Relaxed structures from a DFT study of an O vacancy in a stack of monoclinic HfO2(010) between TiN(001) electrodes

They can include metastable forms and reference structures, such as a clean host or a free molecule. Learned potentials proposed many of the starting structures, and made any amorphous part.

A periodic cell (Hf56N60O111Ti60), relaxed in r2SCAN:
287
Lattice="10.59 0 0 3.6134 10.0883 0 0.1023 0.1834 29.9502" pbc="T T T"
Ti 3.28 1.364 0.026
Ti 8.014 4.879 0.028
N 5.945 5.283 0.019
Ti 3.879 5.785 -0.003
N 12.405 6.135 0.022
Ti 6.266 7.387 0.024
Ti 8.638 9.077 0.01
N 6.563 9.457 0.016
N 9.4 0.225 0.064
Ti 7.36 0.64 0.052
N 5.296 1.068 0.064
Ti 9.686 2.34 0.072
Ti 5.693 3.156 0.057
Ti 12.055 4.094 0.065
N 10.696 8.645 0.064
Ti 4.462 9.818 0.067
Ti 12.681 8.229 0.163
N 7.361 0.657 2.14
N 3.25 1.485 2.085
Ti 1.194 1.904 2.092
N 9.729 2.347 2.118
Ti 7.679 2.77 2.124
N 5.622 3.176 2.108
Ti 3.566 3.607 2.067
N 1.508 4.011 2.111
Ti 10.05 4.457 2.113
N 7.99 4.864 2.104
Ti 5.936 5.284 2.11
N 3.88 5.695 2.096
Ti 12.405 6.1 2.14
N 10.355 6.543 2.125
Ti 8.3 6.961 2.116
N 6.253 7.368 2.102
Ti 4.207 7.779 2.091
N 12.72 8.22 2.131
N 8.606 9.056 2.127
Ti 6.568 9.463 2.125
N 4.496 9.891 2.115
Ti 9.411 0.256 2.154
Ti 5.299 1.062 2.153
Ti 10.641 8.637 2.166
N 9.413 0.233 4.237
N 5.303 1.074 4.241
Ti 3.246 1.497 4.212
N 1.194 1.91 4.199
Ti 9.726 2.338 4.22
N 7.67 2.76 4.235
Ti 5.613 3.187 4.202
N 3.562 3.589 4.213
Ti 1.507 4.018 4.214
N 10.039 4.438 4.244
Ti 7.986 4.86 4.245
N 5.93 5.27 4.23
Ti 3.879 5.684 4.24
N 12.409 6.114 4.247
N 8.298 6.955 4.248
Ti 6.241 7.363 4.242
N 4.186 7.789 4.212
Ti 12.717 8.216 4.247
N 6.551 9.473 4.235
Ti 4.491 9.888 4.215
Ti 7.363 0.658 4.263
Ti 10.347 6.537 4.274
N 10.661 8.643 4.269
Ti 8.612 9.043 4.256
Ti 9.422 0.237 6.33
Ti 5.299 1.092 6.326
N 3.244 1.488 6.322
Ti 1.201 1.92 6.289
N 9.722 2.331 6.327
Ti 7.648 2.765 6.343
Ti 3.558 3.574 6.338
N 1.506 4.009 6.335
N 3.869 5.682 6.342
N 6.237 7.359 6.338
Ti 4.187 7.78 6.326
N 12.72 8.218 6.34
N 4.494 9.891 6.317
N 7.359 0.66 6.371
N 5.604 3.173 6.381
Ti 10.036 4.428 6.389
N 7.974 4.849 6.358
Ti 5.919 5.253 6.352
Ti 12.403 6.11 6.368
N 10.352 6.532 6.359
Ti 8.302 6.945 6.392
Ti 10.645 8.637 6.399
N 8.604 9.064 6.353
Ti 6.554 9.469 6.358
Ti 7.365 0.77 8.421
Ti 3.225 1.505 8.392
N 1.197 1.91 8.361
Ti 9.767 2.258 8.383
Ti 1.526 3.96 8.391
Ti 7.902 4.758 8.412
Ti 3.879 5.671 8.403
Ti 10.389 6.521 8.392
Ti 6.172 7.336 8.387
N 4.183 7.783 8.408
Ti 12.788 8.271 8.384
Ti 8.594 9.156 8.385
Ti 4.476 9.909 8.373
N 9.427 0.233 8.495
N 5.301 1.08 8.456
N 7.648 2.759 8.461
N 3.522 3.564 8.476
N 6.539 9.45 8.528
Ti 5.555 3.131 8.606
N 10.025 4.413 8.566
N 5.909 5.252 8.561
N 12.414 6.144 8.552
N 8.323 6.946 8.552
N 10.645 8.659 8.555
O 3.158 1.343 10.449
O 9.899 2.236 10.475
O 3.81 5.567 10.509
O 6.368 7.303 10.5
O 4.48 9.866 10.459
O 7.676 0.615 10.642
O 5.252 3.328 10.615
O 12.074 4.213 10.578
O 7.957 4.926 10.585
O 10.413 6.499 10.639
O 12.608 8.329 10.594
O 8.536 8.989 10.643
Hf 9.979 4.146 10.744
Hf 8.325 6.905 10.74
Hf 10.607 8.933 10.708
Hf 6.398 9.497 10.738
Hf 12.589 6.281 10.859
Hf 9.679 0.32 11.181
Hf 3.242 3.095 11.325
Hf 5.707 5.231 11.255
O 5.247 6.676 12.589
O 1.757 2.79 12.744
O 9.714 4.203 12.785
O 4.174 4.287 12.81
O 12.566 6.127 12.848
O 6.301 9.349 12.813
O 9.423 1.425 12.935
O 4.211 1.727 12.867
O 6.779 4.288 12.876
O 8.472 6.799 12.875
O 3.341 9.102 12.879
Hf 5.471 3.026 13.848
Hf 4.841 8.071 13.782
Hf 10.786 2.782 13.851
Hf 9.917 7.817 13.949
Hf 8.257 5.022 14.107
Hf 3.789 0.29 14.226
Hf 2.925 5.169 14.28
Hf 12.826 10.055 14.347
O 10.056 6.099 14.838
O 5.61 1.197 14.862
O 10.844 1.097 15.012
O 4.515 6.274 15.005
O 8.638 8.847 15.129
O 11.3 8.793 15.212
O 1.541 3.824 15.253
O 6.858 3.774 15.338
O 6.036 8.881 15.342
O 4.242 3.73 15.378
O 9.468 3.733 15.371
O 3.399 8.758 15.497
O 7.344 6.254 15.593
O 8.221 1.17 15.734
O 2.888 1.252 15.688
O 12.605 6.227 15.787
Hf 6.501 0.163 16.356
Hf 10.908 5.136 16.416
Hf 5.618 5.21 16.363
Hf 4.801 10.173 16.493
Hf 8.194 2.911 16.842
Hf 7.36 7.929 16.79
Hf 2.908 2.936 16.866
Hf 12.665 7.909 16.895
O 6.46 1.845 17.497
O 1.197 1.864 17.527
O 5.659 6.918 17.496
O 10.872 6.901 17.48
O 8.793 9.314 17.757
O 4.335 4.316 17.871
O 9.621 4.284 17.884
O 11.439 9.333 17.944
O 1.682 4.308 17.951
O 6.973 4.307 17.956
O 3.511 9.344 17.953
O 6.172 9.338 17.961
O 9.095 1.85 18.346
O 3.828 1.864 18.318
O 8.26 6.888 18.308
O 2.975 6.892 18.367
Hf 5.569 2.926 18.994
Hf 10.836 2.906 19.009
Hf 4.728 7.938 19.028
Hf 9.985 7.95 18.975
Hf 3.817 0.127 19.423
Hf 8.26 5.143 19.434
Hf 12.704 10.206 19.44
Hf 2.982 5.148 19.454
O 5.563 1.173 20.088
O 10.828 1.174 20.088
O 4.719 6.195 20.089
O 10.002 6.216 20.085
O 1.554 3.769 20.452
O 6.852 3.754 20.468
O 9.485 3.758 20.549
O 5.984 8.83 20.455
O 8.634 8.826 20.52
O 11.274 8.814 20.468
O 4.209 3.766 20.565
O 3.343 8.814 20.561
O 2.909 1.163 20.901
O 7.328 6.214 20.884
O 12.671 6.213 20.938
O 8.193 1.159 20.964
Hf 6.453 0.136 21.602
Hf 1.141 0.164 21.584
Hf 5.639 5.149 21.601
Hf 10.917 5.158 21.567
Hf 2.919 2.864 22.042
Hf 7.334 7.931 21.987
Hf 12.65 7.955 22.019
Hf 8.248 2.868 22.101
O 1.178 1.882 22.675
O 5.598 6.898 22.692
O 10.943 6.852 22.726
O 6.479 1.809 22.811
O 9.628 4.359 23.019
O 3.467 9.414 23.049
O 1.766 4.276 23.087
O 4.338 4.294 23.102
O 6.961 4.259 23.095
O 11.426 9.32 23.109
O 6.142 9.351 23.064
O 8.749 9.352 23.074
O 8.265 6.869 23.423
O 9.287 1.844 23.538
O 3.753 1.841 23.599
O 2.966 6.975 23.575
Hf 10.897 3.061 24.205
Hf 9.954 7.912 24.159
Hf 4.722 8.119 24.159
Hf 5.48 2.905 24.266
Hf 3.018 5.225 24.546
Hf 8.181 5.161 24.594
Hf 7.354 10.08 24.627
Hf 12.631 10.119 24.649
O 5.213 1.253 25.522
O 11.873 4.806 25.457
O 4.727 6.559 25.518
O 0.905 1.842 25.631
O 9.382 3.786 25.617
O 6.805 3.916 25.598
O 9.628 6.357 25.572
O 8.567 8.721 25.584
O 11.16 8.887 25.56
O 5.874 9.072 25.607
O 4.147 3.963 25.715
O 3.307 8.869 25.682
O 7.983 1.353 25.762
Hf 10.008 10.147 26.623
Hf 6.027 5.427 26.907
Hf 10.527 4.861 27.041
Hf 7.909 2.86 27.218
Hf 8.489 7.269 27.229
Hf 4.553 8.118 27.228
Hf 1.154 1.818 27.623
O 8.122 5.061 27.724
O 6.427 7.355 27.745
O 3.178 1.807 27.791
Hf 3.714 3.734 27.771
O 4.113 5.915 27.841
O 9.871 2.796 27.879
O 5.831 3.508 27.883
O 1.636 4.028 27.877
O 10.375 6.646 27.927
O 4.49 9.98 27.932
O 8.901 9.153 27.978
O 7.331 1.075 28.055
N 4.268 7.981 29.749
N 1.275 2.052 29.886
N 7.795 2.965 29.897
N 3.677 3.778 29.886
N 10.152 4.641 29.944
Ti 10.484 6.742 29.945
N 8.405 7.145 29.874

A periodic cell (Hf56N60O111Ti60, net moment 0.9 μB), relaxed in r2SCAN:
287
Lattice="10.59 0 0 3.6134 10.0883 0 0.1023 0.1834 29.9502" pbc="T T T"
Ti 3.279 1.37 0.027
N 10.049 4.463 -0.001
Ti 8.012 4.883 0.029
N 5.944 5.289 0.023
Ti 3.879 5.792 -0.001
N 12.404 6.14 0.027
Ti 6.266 7.391 0.026
Ti 8.636 9.082 0.009
N 6.563 9.463 0.019
N 9.399 0.229 0.067
Ti 7.361 0.646 0.054
N 5.294 1.073 0.067
Ti 9.686 2.346 0.074
Ti 5.692 3.162 0.059
Ti 12.054 4.099 0.067
N 10.695 8.65 0.069
Ti 4.461 9.823 0.07
Ti 12.68 8.235 0.168
N 7.359 0.664 2.143
N 3.249 1.491 2.088
Ti 1.193 1.91 2.096
N 9.728 2.353 2.121
Ti 7.678 2.776 2.129
N 5.621 3.183 2.111
Ti 3.564 3.614 2.071
N 1.507 4.017 2.114
Ti 10.049 4.462 2.117
N 7.989 4.87 2.107
Ti 5.934 5.29 2.113
N 3.878 5.702 2.1
Ti 12.404 6.106 2.145
N 10.354 6.549 2.127
Ti 8.299 6.966 2.123
N 6.252 7.374 2.105
Ti 4.205 7.785 2.096
N 12.719 8.226 2.137
N 8.605 9.062 2.127
Ti 6.565 9.469 2.128
N 4.494 9.896 2.119
Ti 9.41 0.262 2.157
Ti 5.298 1.068 2.156
Ti 10.64 8.643 2.171
N 9.411 0.24 4.241
N 5.301 1.081 4.244
Ti 3.244 1.503 4.217
N 1.191 1.917 4.203
Ti 9.724 2.346 4.225
N 7.668 2.767 4.241
Ti 5.612 3.193 4.203
N 3.561 3.596 4.217
Ti 1.504 4.025 4.219
N 10.037 4.445 4.248
Ti 7.985 4.865 4.248
N 5.929 5.277 4.235
Ti 3.877 5.692 4.245
N 8.296 6.962 4.247
Ti 6.239 7.371 4.246
N 4.185 7.796 4.219
N 6.549 9.479 4.237
Ti 4.491 9.893 4.219
Ti 7.361 0.666 4.266
N 12.408 6.121 4.252
Ti 10.347 6.542 4.278
Ti 12.716 8.223 4.252
N 10.66 8.65 4.271
Ti 8.609 9.052 4.258
Ti 9.418 0.244 6.333
Ti 5.299 1.104 6.327
N 3.242 1.495 6.326
Ti 1.198 1.928 6.294
N 9.718 2.339 6.334
Ti 7.645 2.773 6.349
Ti 3.559 3.582 6.342
N 1.504 4.017 6.341
N 3.869 5.69 6.349
N 6.238 7.367 6.348
Ti 4.185 7.787 6.336
N 12.718 8.225 6.348
N 4.492 9.898 6.323
N 7.357 0.669 6.378
N 5.604 3.182 6.386
Ti 10.033 4.434 6.391
N 7.973 4.86 6.369
Ti 5.918 5.26 6.359
Ti 12.405 6.117 6.37
N 10.35 6.541 6.368
Ti 8.299 6.953 6.378
Ti 10.646 8.649 6.392
N 8.602 9.07 6.357
Ti 6.55 9.475 6.356
Ti 7.356 0.771 8.442
N 5.3 1.089 8.45
Ti 3.224 1.512 8.395
N 1.193 1.917 8.364
Ti 9.762 2.265 8.394
Ti 1.521 3.969 8.398
Ti 7.91 4.801 8.432
Ti 3.884 5.684 8.412
Ti 10.355 6.542 8.401
Ti 6.207 7.339 8.404
N 4.183 7.789 8.413
Ti 12.771 8.277 8.395
Ti 8.597 9.138 8.392
Ti 4.465 9.916 8.381
N 9.422 0.239 8.489
N 7.643 2.773 8.462
N 3.522 3.571 8.473
N 8.325 6.96 8.537
N 6.532 9.46 8.519
Ti 5.561 3.142 8.627
N 10.023 4.419 8.562
N 5.91 5.262 8.574
N 12.41 6.15 8.55
N 10.643 8.665 8.569
O 3.161 1.347 10.441
O 9.879 2.248 10.469
O 3.816 5.571 10.506
O 6.421 7.317 10.509
O 4.465 9.88 10.456
O 7.659 0.634 10.608
O 5.26 3.335 10.606
O 12.075 4.212 10.576
O 7.979 4.996 10.594
O 10.41 6.464 10.615
O 12.592 8.323 10.588
O 8.522 9.017 10.554
Hf 6.382 9.499 10.731
Hf 9.965 4.163 10.753
Hf 10.602 8.94 10.781
Hf 12.593 6.276 10.86
Hf 8.378 6.976 10.968
Hf 9.653 0.328 11.205
Hf 5.734 5.243 11.242
Hf 3.238 3.093 11.333
O 5.235 6.668 12.569
O 1.758 2.776 12.737
O 9.712 4.201 12.788
O 4.165 4.279 12.812
O 6.337 9.323 12.802
O 9.428 1.436 12.936
O 4.219 1.715 12.862
O 6.777 4.269 12.873
O 12.556 6.137 12.851
O 3.391 9.112 12.877
O 8.359 6.749 12.985
Hf 5.467 3.019 13.847
Hf 4.857 8.062 13.779
Hf 10.789 2.769 13.852
Hf 9.955 7.824 13.921
Hf 8.248 4.99 14.139
Hf 3.803 0.276 14.225
Hf 2.928 5.17 14.279
Hf 12.81 10.025 14.324
O 10.058 6.084 14.82
O 5.611 1.191 14.866
O 10.854 1.081 14.996
O 4.527 6.263 14.999
O 8.654 8.833 15.115
O 1.547 3.821 15.249
O 11.309 8.767 15.241
O 6.856 3.754 15.344
O 6.049 8.871 15.339
O 4.241 3.726 15.38
O 9.478 3.707 15.383
O 3.402 8.741 15.491
O 7.349 6.225 15.629
O 2.893 1.241 15.686
O 8.227 1.15 15.732
O 12.613 6.218 15.793
Hf 6.505 0.146 16.352
Hf 10.906 5.136 16.406
Hf 5.617 5.2 16.371
Hf 4.798 10.165 16.479
Hf 8.196 2.889 16.845
Hf 7.364 7.919 16.788
Hf 2.906 2.927 16.862
Hf 12.666 7.908 16.892
O 6.462 1.829 17.5
O 1.194 1.856 17.521
O 5.655 6.912 17.496
O 10.871 6.893 17.481
O 8.793 9.303 17.755
O 4.334 4.306 17.875
O 9.622 4.278 17.886
O 3.51 9.338 17.949
O 1.683 4.299 17.952
O 6.973 4.291 17.96
O 6.172 9.329 17.96
O 11.438 9.326 17.954
O 3.827 1.856 18.319
O 8.258 6.883 18.318
O 9.097 1.841 18.352
O 2.973 6.887 18.373
Hf 5.57 2.914 18.991
Hf 10.84 2.901 19.003
Hf 4.728 7.932 19.023
Hf 9.987 7.941 18.974
Hf 8.262 5.133 19.431
Hf 7.429 10.205 19.418
Hf 12.706 10.196 19.441
Hf 2.982 5.141 19.451
O 5.563 1.164 20.089
O 10.831 1.168 20.087
O 4.721 6.188 20.089
O 10.005 6.207 20.087
O 6.853 3.744 20.472
O 1.555 3.762 20.454
O 5.984 8.822 20.457
O 8.634 8.819 20.522
O 11.274 8.805 20.475
O 4.21 3.758 20.567
O 9.487 3.75 20.552
O 3.344 8.808 20.562
O 2.91 1.155 20.902
O 7.331 6.204 20.889
O 12.673 6.204 20.943
O 8.194 1.151 20.967
Hf 1.141 0.157 21.581
Hf 5.638 5.141 21.597
Hf 10.917 5.152 21.566
Hf 10.065 10.218 21.601
Hf 2.92 2.857 22.039
Hf 7.335 7.924 21.983
Hf 12.648 7.948 22.017
Hf 8.247 2.863 22.098
O 1.178 1.874 22.677
O 10.943 6.844 22.73
O 5.597 6.891 22.692
O 6.478 1.802 22.814
O 9.628 4.354 23.023
O 3.466 9.409 23.05
O 1.766 4.267 23.091
O 4.338 4.288 23.103
O 6.96 4.252 23.099
O 6.143 9.344 23.067
O 8.749 9.348 23.077
O 11.425 9.313 23.113
O 8.264 6.867 23.427
O 9.288 1.839 23.541
O 3.754 1.836 23.6
O 2.966 6.971 23.579
Hf 10.897 3.054 24.202
Hf 9.955 7.908 24.159
Hf 4.723 8.111 24.152
Hf 5.481 2.902 24.264
Hf 3.016 5.219 24.542
Hf 8.182 5.156 24.59
Hf 7.356 10.076 24.624
Hf 12.63 10.114 24.647
O 5.212 1.251 25.524
O 11.874 4.808 25.46
O 4.734 6.559 25.52
O 0.911 1.845 25.636
O 9.38 3.783 25.621
O 6.804 3.918 25.601
O 9.628 6.354 25.576
O 8.568 8.719 25.588
O 11.16 8.884 25.563
O 5.873 9.068 25.609
O 4.146 3.963 25.718
O 3.307 8.867 25.683
O 7.982 1.35 25.765
Hf 10.008 10.147 26.624
Hf 6.027 5.429 26.908
Hf 10.527 4.864 27.037
Hf 7.909 2.862 27.216
Hf 8.489 7.269 27.229
Hf 4.56 8.128 27.214
Hf 1.153 1.823 27.625
O 8.12 5.063 27.73
O 6.429 7.357 27.75
O 3.178 1.812 27.801
Hf 3.713 3.74 27.771
O 4.113 5.921 27.846
O 9.87 2.798 27.884
O 5.829 3.512 27.888
O 1.634 4.032 27.882
O 10.375 6.648 27.931
O 4.489 9.984 27.936
O 8.901 9.154 27.982
O 7.328 1.079 28.058
N 4.267 7.986 29.761
N 1.273 2.058 29.892
N 7.794 2.97 29.903
N 3.676 3.784 29.889
Ti 10.483 6.746 29.946
N 8.405 7.149 29.878

A periodic cell (Hf56N60O111Ti60), relaxed in r2SCAN:
287
Lattice="10.59 0 0 3.6134 10.0883 0 0.1023 0.1834 29.9502" pbc="T T T"
Ti 3.253 1.394 0.031
N 10.024 4.483 0.009
Ti 7.987 4.901 0.032
N 5.92 5.309 0.029
Ti 3.853 5.813 0.002
N 12.379 6.163 0.029
Ti 6.244 7.412 0.031
Ti 8.61 9.103 0.006
N 6.538 9.484 0.021
N 9.374 0.252 0.072
Ti 7.332 0.672 0.058
N 5.268 1.095 0.07
Ti 9.661 2.367 0.079
Ti 5.667 3.184 0.06
Ti 12.03 4.121 0.07
N 10.67 8.672 0.072
Ti 4.436 9.841 0.076
Ti 12.656 8.256 0.174
N 7.331 0.691 2.147
N 3.22 1.519 2.094
Ti 1.166 1.938 2.103
N 9.7 2.38 2.125
Ti 7.648 2.803 2.135
N 5.592 3.21 2.119
Ti 3.537 3.64 2.076
N 1.478 4.045 2.118
Ti 10.021 4.489 2.122
N 7.96 4.897 2.11
Ti 5.905 5.316 2.113
N 3.85 5.729 2.105
Ti 12.376 6.135 2.146
N 10.326 6.576 2.13
Ti 8.271 6.994 2.129
N 6.223 7.402 2.107
Ti 4.177 7.812 2.108
N 12.691 8.253 2.141
N 8.576 9.09 2.131
Ti 6.537 9.498 2.129
N 4.466 9.924 2.125
Ti 9.382 0.289 2.159
Ti 5.269 1.096 2.159
Ti 10.612 8.671 2.174
N 5.269 1.114 4.245
Ti 3.212 1.535 4.221
N 1.16 1.952 4.208
Ti 9.693 2.381 4.231
N 7.637 2.8 4.241
Ti 5.58 3.227 4.221
N 3.528 3.631 4.221
Ti 1.471 4.061 4.225
N 5.896 5.312 4.24
Ti 3.844 5.727 4.247
N 8.264 6.997 4.248
Ti 6.207 7.406 4.246
N 4.154 7.83 4.225
N 6.518 9.513 4.243
Ti 4.459 9.93 4.226
N 9.379 0.275 4.251
Ti 7.329 0.698 4.268
N 10.005 4.482 4.251
Ti 7.954 4.9 4.252
N 12.376 6.156 4.262
Ti 10.317 6.575 4.281
Ti 12.684 8.257 4.254
N 10.626 8.683 4.275
Ti 8.576 9.087 4.262
Ti 5.262 1.129 6.33
N 3.206 1.535 6.333
Ti 1.162 1.971 6.298
N 9.685 2.384 6.331
Ti 7.615 2.81 6.343
Ti 3.517 3.626 6.347
N 1.469 4.061 6.346
N 6.201 7.409 6.35
Ti 4.147 7.827 6.338
N 12.685 8.267 6.345
N 4.457 9.943 6.326
Ti 9.382 0.28 6.356
N 7.322 0.709 6.378
N 5.569 3.219 6.379
Ti 10.006 4.489 6.397
N 7.937 4.902 6.365
Ti 5.879 5.308 6.371
N 3.834 5.731 6.356
Ti 12.372 6.165 6.398
N 10.312 6.586 6.373
Ti 8.257 6.997 6.371
Ti 10.617 8.686 6.399
N 8.565 9.106 6.36
Ti 6.513 9.515 6.372
Ti 7.299 0.822 8.436
Ti 3.186 1.565 8.397
N 1.153 1.972 8.372
Ti 9.708 2.356 8.38
Ti 1.496 3.993 8.402
Ti 7.872 4.863 8.415
Ti 3.887 5.725 8.415
Ti 10.261 6.603 8.418
Ti 6.168 7.388 8.42
N 4.145 7.839 8.408
Ti 12.753 8.329 8.394
Ti 8.544 9.155 8.39
Ti 4.448 9.97 8.377
N 9.387 0.307 8.541
N 5.255 1.117 8.454
N 7.609 2.819 8.457
Ti 5.533 3.167 8.518
N 3.49 3.627 8.483
N 8.259 7.012 8.542
N 6.498 9.513 8.542
N 9.989 4.49 8.562
N 5.879 5.292 8.613
N 12.38 6.198 8.58
N 10.607 8.709 8.563
O 3.055 1.431 10.481
O 9.785 2.388 10.454
O 6.239 7.4 10.52
O 12.599 8.372 10.547
O 4.425 9.915 10.496
O 7.537 0.652 10.592
O 5.217 3.276 10.591
O 12.06 4.243 10.596
O 7.938 5.075 10.607
O 3.868 5.687 10.616
O 10.308 6.593 10.634
Hf 9.951 4.305 10.742
Hf 12.592 6.322 10.719
Hf 10.573 8.912 10.713
O 8.512 8.972 10.664
Hf 6.342 9.561 10.721
Hf 9.568 0.455 10.966
Hf 5.808 5.067 11.199
Hf 8.136 7.019 11.194
Hf 3.273 3.146 11.377
O 9.74 1.287 12.823
O 6.932 3.877 12.774
O 9.748 4.243 12.795
O 4.338 4.435 12.77
O 12.308 6.185 12.844
O 6.573 6.371 12.759
O 6.582 9.199 12.76
O 4.112 1.789 12.907
O 1.928 3.341 13.005
O 9.035 6.867 12.976
O 3.686 8.655 13.09
Hf 5.524 2.969 13.844
Hf 5.281 7.761 13.772
Hf 10.772 2.807 13.887
Hf 10.874 7.227 13.854
Hf 8.137 5.159 14.012
Hf 2.828 4.958 14.19
Hf 3.91 0.199 14.26
Hf 13.04 9.901 14.26
O 5.722 1.146 14.744
O 4.499 6.175 14.833
O 10.956 1.071 14.962
O 9.803 6.088 15.124
O 11.424 8.696 15.173
O 9.467 3.623 15.316
O 4.177 3.707 15.347
O 6.825 3.817 15.323
O 6.056 8.842 15.286
O 1.5 3.773 15.397
O 8.649 8.916 15.356
O 7.193 6.307 15.493
O 12.428 6.285 15.485
O 8.288 1.064 15.634
O 2.961 1.182 15.708
O 3.443 8.778 15.654
Hf 10.159 10.121 16.27
Hf 5.588 5.18 16.352
Hf 10.851 5.067 16.474
Hf 4.835 10.13 16.492
Hf 8.195 2.792 16.763
Hf 7.45 7.918 16.776
Hf 2.917 2.868 16.878
Hf 12.7 7.862 16.892
O 6.455 1.767 17.405
O 1.209 1.804 17.543
O 5.671 6.873 17.474
O 10.983 6.799 17.567
O 4.345 4.246 17.857
O 6.976 4.238 17.92
O 9.607 4.197 17.878
O 6.237 9.281 17.922
O 8.872 9.274 17.869
O 11.498 9.262 17.898
O 1.695 4.254 17.988
O 3.57 9.307 18.036
O 8.319 6.806 18.247
O 3.847 1.809 18.336
O 9.097 1.785 18.32
O 3.052 6.785 18.277
Hf 5.6 2.852 18.946
Hf 10.841 2.85 19.015
Hf 4.768 7.879 19.007
Hf 10.025 7.893 18.978
Hf 8.254 5.079 19.41
Hf 7.476 10.152 19.414
Hf 12.731 10.153 19.431
Hf 2.994 5.09 19.456
O 5.598 1.127 20.081
O 10.826 1.139 20.107
O 4.711 6.153 20.101
O 9.975 6.162 20.106
O 6.011 8.787 20.434
O 1.555 3.717 20.473
O 6.857 3.704 20.45
O 9.485 3.707 20.54
O 8.665 8.769 20.549
O 11.299 8.776 20.453
O 4.22 3.714 20.552
O 3.366 8.758 20.578
O 2.931 1.11 20.906
O 7.319 6.173 20.851
O 12.658 6.183 20.905
O 8.209 1.113 20.968
Hf 5.644 5.097 21.581
Hf 10.916 5.12 21.559
Hf 4.773 10.204 21.577
Hf 10.082 10.183 21.599
Hf 2.926 2.815 22.029
Hf 7.347 7.881 21.974
Hf 12.665 7.916 22.012
Hf 8.252 2.825 22.089
O 1.189 1.832 22.684
O 5.613 6.847 22.692
O 10.961 6.809 22.735
O 6.483 1.77 22.812
O 9.631 4.32 23.015
O 1.773 4.231 23.09
O 6.968 4.218 23.089
O 4.343 4.252 23.095
O 6.16 9.3 23.056
O 8.764 9.321 23.086
O 11.441 9.278 23.105
O 3.481 9.382 23.057
O 8.287 6.831 23.408
O 9.291 1.81 23.539
O 3.759 1.806 23.604
O 2.986 6.935 23.562
Hf 4.736 8.075 24.142
Hf 10.898 3.026 24.195
Hf 9.967 7.883 24.153
Hf 5.483 2.875 24.257
Hf 3.012 5.186 24.53
Hf 8.18 5.133 24.582
Hf 7.366 10.048 24.614
Hf 12.637 10.092 24.644
O 5.216 1.229 25.526
O 11.868 4.789 25.454
O 4.737 6.538 25.517
O 0.881 1.823 25.646
O 9.372 3.769 25.617
O 6.793 3.906 25.599
O 9.622 6.335 25.575
O 8.575 8.696 25.587
O 11.163 8.867 25.559
O 5.871 9.055 25.602
O 4.139 3.947 25.719
O 3.306 8.839 25.679
O 7.991 1.33 25.772
Hf 10.013 10.131 26.623
Hf 6.014 5.429 26.901
Hf 10.513 4.867 27.026
Hf 7.896 2.86 27.21
Hf 8.474 7.267 27.224
Hf 4.554 8.133 27.206
Hf 1.133 1.829 27.63
O 8.103 5.065 27.728
O 6.417 7.357 27.749
O 3.155 1.827 27.811
Hf 3.693 3.754 27.771
O 4.097 5.935 27.847
O 9.852 2.81 27.89
O 5.81 3.524 27.894
O 1.615 4.044 27.887
O 10.356 6.651 27.932
O 4.47 9.988 27.938
O 8.882 9.159 27.98
O 7.301 1.09 28.061
N 4.244 8.005 29.774
N 1.248 2.077 29.899
N 7.768 2.989 29.91
N 3.651 3.806 29.893
Ti 10.457 6.768 29.947
N 8.381 7.169 29.884
